Relaxed structures: Fddd BaAu2P4(001) on Cmc21 Ca3Ti2O7(100)

3 cells of BaAu2P4(001) on 3 of Ca3Ti2O7(100), with [110] along [001]; the film is strained by +3.3% and −2.0% in the plane and −0.4% along its normal. The learned potential PET-MAD placed the film on the substrate, for up to three pairs of terminations. DFT then relaxed up to 6 Å on each side of the interface, with the rest of the substrate held and the rest of the film rigid, and the same atoms of each slab alone.

The interface (30 Au, 15 Ba, 36 Ca, 84 O, 60 P and 24 Ti atoms), relaxed in r2SCAN+rVV10:
249
Lattice="0 5.4357 0 -16.1987 0 0 0 0 60.48" pbc="T T F"
O -12.494 0.065 7.516
O -7.094 0.065 7.516
O -1.694 0.065 7.516
O -14.5 2.784 7.516
O -9.101 2.784 7.516
O -3.701 2.784 7.516
Ca -14.742 0.459 7.727
Ca -9.342 0.459 7.727
Ca -3.943 0.459 7.727
Ca -12.248 3.181 7.728
Ca -6.848 3.181 7.728
Ca -1.449 3.181 7.728
O -11.047 1.801 9.139
O -5.648 1.801 9.139
O -0.248 1.801 9.139
O -15.947 4.52 9.139
O -10.547 4.52 9.139
O -5.148 4.52 9.139
Ti -12.145 0.261 9.372
Ti -6.745 0.261 9.372
Ti -1.346 0.261 9.372
Ti -14.849 2.978 9.37
Ti -9.449 2.978 9.37
Ti -4.05 2.978 9.37
O -13.743 1.294 9.672
O -8.344 1.294 9.672
O -2.944 1.294 9.672
O -13.252 4.013 9.673
O -7.853 4.013 9.673
O -2.453 4.013 9.673
Ca -14.836 0.009 11.334
Ca -9.436 0.009 11.334
Ca -4.036 0.009 11.334
O -11.767 0.291 11.319
O -6.367 0.291 11.319
O -0.968 0.291 11.319
Ca -12.159 2.73 11.335
Ca -6.759 2.73 11.335
Ca -1.359 2.73 11.335
O -15.23 3.008 11.32
O -9.83 3.008 11.32
O -4.431 3.008 11.32
O -13.708 1.343 12.944
O -8.308 1.343 12.944
O -2.909 1.343 12.944
O -13.29 4.061 12.944
O -7.89 4.061 12.944
O -2.491 4.061 12.944
Ti -12.147 0.228 13.238
Ti -6.748 0.228 13.238
Ti -1.348 0.228 13.238
Ti -14.851 2.946 13.238
Ti -9.451 2.946 13.238
Ti -4.052 2.946 13.238
O -11.01 1.768 13.476
O -5.61 1.768 13.476
O -0.211 1.768 13.476
O -15.988 4.486 13.476
O -10.588 4.486 13.476
O -5.189 4.486 13.476
Ca -14.805 0.407 14.95
Ca -9.406 0.407 14.95
Ca -4.006 0.407 14.95
Ca -12.193 3.125 14.95
Ca -6.793 3.125 14.95
Ca -1.393 3.125 14.95
O -12.486 0.103 15.145
O -7.086 0.103 15.145
O -1.687 0.103 15.145
O -14.512 2.821 15.145
O -9.112 2.821 15.145
O -3.713 2.821 15.145
O -15.186 0.103 17.177
O -9.786 0.103 17.177
O -4.387 0.103 17.177
O -11.812 2.821 17.177
O -6.413 2.821 17.177
O -1.013 2.821 17.177
Ca -12.106 0.407 17.372
Ca -6.706 0.407 17.372
Ca -1.306 0.407 17.372
Ca -14.892 3.125 17.372
Ca -9.493 3.125 17.372
Ca -4.093 3.125 17.372
O -13.71 1.768 18.846
O -8.31 1.768 18.846
O -2.911 1.768 18.846
O -13.288 4.486 18.846
O -7.888 4.486 18.846
O -2.489 4.486 18.846
Ti -14.847 0.228 19.084
Ti -9.447 0.228 19.084
Ti -4.048 0.228 19.084
Ti -12.151 2.946 19.084
Ti -6.751 2.946 19.084
Ti -1.352 2.946 19.084
O -11.008 1.343 19.378
O -5.609 1.343 19.378
O -0.209 1.343 19.378
O -15.99 4.061 19.378
O -10.59 4.061 19.378
O -5.191 4.061 19.378
Ca -6.747 0.041 20.979
O -9.049 0.308 20.998
O -3.665 0.277 20.978
Ca -14.861 2.736 21.007
Ca -9.561 2.673 21.011
Ca -4.01 2.739 21.022
O -12.56 3.017 21.001
O -7.212 3.03 21.016
O -1.682 2.996 21.002
Ca -12.044 5.396 21.017
Ca -1.351 5.431 21.039
O -14.419 0.275 21.052
O -11.011 1.332 22.609
O -5.643 1.384 22.605
O -10.585 4.051 22.578
O -5.216 4.055 22.617
O -0.186 1.272 22.692
O -15.931 4.026 22.705
Ti -6.782 2.981 22.791
Ti -14.793 0.206 22.854
Ti -4.03 0.255 22.944
Ti -9.493 0.227 23.018
Ti -1.331 2.919 22.991
Ti -12.099 2.956 23.026
O -2.951 1.824 23.134
O -7.868 4.474 23.246
O -2.439 4.521 23.19
O -13.721 1.718 23.285
O -8.275 1.785 23.289
O -13.305 4.48 23.313
Ca -6.632 0.481 24.51
Ca -14.952 3.07 24.645
O -4.434 0.111 24.702
Ca -3.912 3.23 24.746
O -9.896 0.028 24.775
Ca -1.398 0.39 24.822
Ca -12.125 0.482 24.802
O -1.026 2.698 24.786
O -11.679 2.807 24.777
Ca -9.455 3.156 24.789
O -6.262 2.878 25.034
O -15.301 5.435 25.141
P -6.609 3.283 26.57
P -15.157 5.434 26.832
Au -7.623 5.361 27.041
P -2.826 4.344 27.269
Au -3.649 1.097 27.357
Au -14.209 3.285 27.391
P -13.341 1.056 27.469
P -8.218 2.163 27.454
P -4.675 3.211 27.805
Ba -0.847 2.254 28.978
Ba -11.525 4.209 29.275
Ba -5.832 0.579 29.611
P -8.674 1.424 31.047
P -13.434 1.721 31.023
P -8.034 3.517 31.027
P -14.07 5.056 31.032
P -2.626 5.314 31.02
P -3.265 3.22 31.06
Au -11.047 1.522 31.221
Au -0.241 5.125 31.167
Au -5.643 3.324 31.308
Au -5.609 0.659 32.859
Au -0.21 2.471 32.859
Au -11.009 4.283 32.859
P -3.237 0.52 33.065
P -7.983 0.785 33.066
P -14.036 2.332 33.065
P -2.584 2.597 33.066
P -8.637 4.144 33.065
P -13.383 4.409 33.066
Ba -10.997 1.565 34.787
Ba -5.598 3.376 34.787
Ba -0.198 5.188 34.787
P -7.373 0.346 36.478
P -3.823 0.964 36.485
P -1.974 2.158 36.478
P -14.623 2.776 36.485
P -12.773 3.97 36.478
P -9.223 4.588 36.485
Au -13.699 0.653 36.621
Au -8.299 2.465 36.621
Au -2.9 4.277 36.621
Au -11.002 1.562 38.383
Au -5.602 3.373 38.383
Au -0.203 5.186 38.383
P -6.524 0.062 38.516
P -4.672 1.254 38.521
P -1.125 1.874 38.516
P -15.471 3.065 38.521
P -11.924 3.686 38.516
P -10.072 4.877 38.521
Ba -13.701 0.656 40.216
Ba -8.302 2.468 40.216
Ba -2.902 4.28 40.216
P -0.537 1.427 41.937
P -5.279 1.691 41.939
P -11.336 3.239 41.937
P -16.079 3.502 41.939
P -5.936 5.051 41.937
P -10.679 5.314 41.939
Au -2.908 1.566 42.143
Au -13.708 3.378 42.143
Au -8.308 5.19 42.143
Au -13.709 0.659 43.748
Au -8.309 2.471 43.748
Au -2.91 4.283 43.748
P -11.336 0.52 43.954
P -16.083 0.785 43.954
P -5.937 2.332 43.954
P -10.683 2.597 43.954
P -0.537 4.144 43.954
P -5.284 4.409 43.954
Ba -2.898 1.565 45.676
Ba -13.697 3.376 45.676
Ba -8.298 5.188 45.676
P -15.473 0.346 47.366
P -11.923 0.964 47.374
P -10.073 2.158 47.366
P -6.523 2.776 47.374
P -4.674 3.97 47.366
P -1.124 4.588 47.374
Au -5.6 0.653 47.51
Au -0.2 2.465 47.51
Au -10.999 4.277 47.51
Au -2.887 1.582 49.272
Au -13.686 3.394 49.272
Au -8.287 5.205 49.272
P -14.651 0.074 49.4
P -12.784 1.254 49.415
P -9.252 1.886 49.4
P -7.384 3.066 49.415
P -3.852 3.698 49.4
P -1.984 4.878 49.415
Ba -5.564 0.664 51.124
Ba -0.164 2.476 51.124
Ba -10.963 4.288 51.124
P -13.119 1.548 52.43
P -7.719 3.36 52.43
P -2.319 5.172 52.43
Au -10.795 1.579 52.898
Au -5.395 3.391 52.898
Au -16.194 5.202 52.898
P -8.456 1.549 53.065
P -3.057 3.361 53.065
P -13.856 5.173 53.065

The strained slab of Fddd BaAu2P4(001) alone (30 Au, 15 Ba and 60 P atoms), relaxed in r2SCAN+rVV10:
105
Lattice="0 5.4357 0 -16.1987 0 0 0 0 40.32" pbc="T T F"
P -6.67 4.133 7.044
P -2.972 4.744 7.222
Au -7.364 0.88 7.33
Au -3.842 1.449 7.367
P -8.277 2.966 7.698
P -4.651 3.601 7.803
P -14.907 0.65 8.126
Au -14.05 3.969 8.536
P -13.344 1.794 9.041
Ba -0.933 2.717 9.044
Ba -10.768 4.325 9.52
Ba -5.483 0.665 9.883
P -8.496 1.432 11.323
P -7.918 3.54 11.337
P -13.918 4.97 11.345
P -2.484 5.351 11.339
P -13.211 1.608 11.371
P -3.176 3.272 11.374
Au -0.1 5.201 11.447
Au -10.856 1.566 11.555
Au -5.547 3.41 11.597
Au -5.525 0.677 13.169
Au -0.125 2.489 13.169
Au -10.925 4.301 13.169
P -3.153 0.538 13.375
P -7.899 0.803 13.375
P -13.952 2.35 13.375
P -2.499 2.615 13.375
P -8.552 4.162 13.375
P -13.299 4.426 13.375
Ba -10.913 1.582 15.097
Ba -5.513 3.394 15.097
Ba -0.114 5.206 15.097
P -7.289 0.364 16.787
P -3.739 0.982 16.795
P -1.889 2.175 16.787
P -14.538 2.794 16.795
P -12.689 3.988 16.787
P -9.138 4.606 16.795
Au -13.615 0.671 16.931
Au -8.215 2.483 16.931
Au -2.815 4.295 16.931
Au -10.917 1.579 18.692
Au -5.518 3.391 18.692
Au -0.118 5.203 18.692
P -6.44 0.08 18.826
P -4.588 1.271 18.83
P -1.04 1.892 18.826
P -15.387 3.083 18.83
P -11.839 3.704 18.826
P -9.987 4.895 18.83
Ba -13.617 0.674 20.526
Ba -8.217 2.486 20.526
Ba -2.817 4.298 20.526
P -0.452 1.445 22.247
P -5.195 1.708 22.249
P -11.251 3.257 22.247
P -15.994 3.52 22.249
P -5.852 5.069 22.247
P -10.595 5.332 22.249
Au -2.824 1.584 22.452
Au -13.623 3.396 22.452
Au -8.223 5.208 22.452
Au -13.624 0.677 24.057
Au -8.225 2.489 24.057
Au -2.825 4.301 24.057
P -11.252 0.538 24.263
P -15.998 0.803 24.264
P -5.853 2.35 24.263
P -10.599 2.615 24.264
P -0.453 4.162 24.263
P -5.199 4.426 24.264
Ba -2.814 1.582 25.985
Ba -13.613 3.394 25.985
Ba -8.213 5.206 25.985
P -15.388 0.364 27.676
P -11.838 0.982 27.683
P -9.989 2.175 27.676
P -6.439 2.794 27.683
P -4.589 3.988 27.676
P -1.039 4.606 27.683
Au -5.515 0.671 27.819
Au -0.116 2.483 27.819
Au -10.915 4.295 27.819
Au -2.803 1.599 29.582
Au -13.602 3.411 29.582
Au -8.202 5.223 29.582
P -14.567 0.092 29.709
P -12.699 1.272 29.725
P -9.167 1.904 29.709
P -7.3 3.084 29.725
P -3.768 3.716 29.709
P -1.9 4.896 29.725
Ba -5.479 0.681 31.434
Ba -0.08 2.493 31.434
Ba -10.879 4.305 31.434
P -13.034 1.565 32.74
P -7.635 3.377 32.74
P -2.235 5.189 32.74
Au -10.71 1.596 33.207
Au -5.311 3.408 33.207
Au -16.11 5.22 33.207
P -8.372 1.567 33.374
P -2.972 3.378 33.374
P -13.771 5.19 33.374
